Relaxed crystal structures

Ag2CdGeTe3Se (Cm), relaxed in r2SCAN:
{"group": "Cm", "cell": {"a": 8.778, "b": 8.895, "c": 7.629, "beta": 124.48}, "sites": [["Ag", "4b", 0, 0.2354, 0], ["Cd", "2a", 0.4984, 0, 0.4786], ["Ge", "2a", 0.0124, 0, 0.481], ["Te", "2a", 0.6494, 0, 0.2277], ["Te", "4b", 0.1212, 0.2336, 0.7323], ["Se", "2a", 0.1213, 0, 0.2534]]}

Ag2CdGeTe3Se (P1), relaxed in r2SCAN:
{"group": "P1", "cell": {"a": 6.356, "b": 6.326, "c": 7.576, "alpha": 65.82, "beta": 64.77, "gamma": 89.71}, "sites": [["Ag", "1a", 0, 0, 0], ["Ag", "1a", 0.7844, 0.2735, 0.4775], ["Cd", "1a", 0.5345, 0.5325, -0.0069], ["Ge", "1a", 0.2945, 0.762, 0.479], ["Se", "1a", 0.6288, 0.6477, 0.2572], ["Te", "1a", 0.1727, 0.1181, 0.2358], ["Te", "1a", 0.928, 0.4093, 0.7237], ["Te", "1a", 0.3926, 0.8956, 0.7239]]}

Ag2BeGeSe4 (I-4), relaxed in r2SCAN:
{"group": "I-4", "cell": {"a": 5.937, "c": 10.444}, "sites": [["Ag", "2a", 0, 0, 0], ["Ag", "2c", 0, 0.5, 0.25], ["Be", "2b", 0, 0, 0.5], ["Ge", "2d", 0, 0.5, 0.75], ["Se", "8g", 0.2022, 0.2414, 0.6183]]}
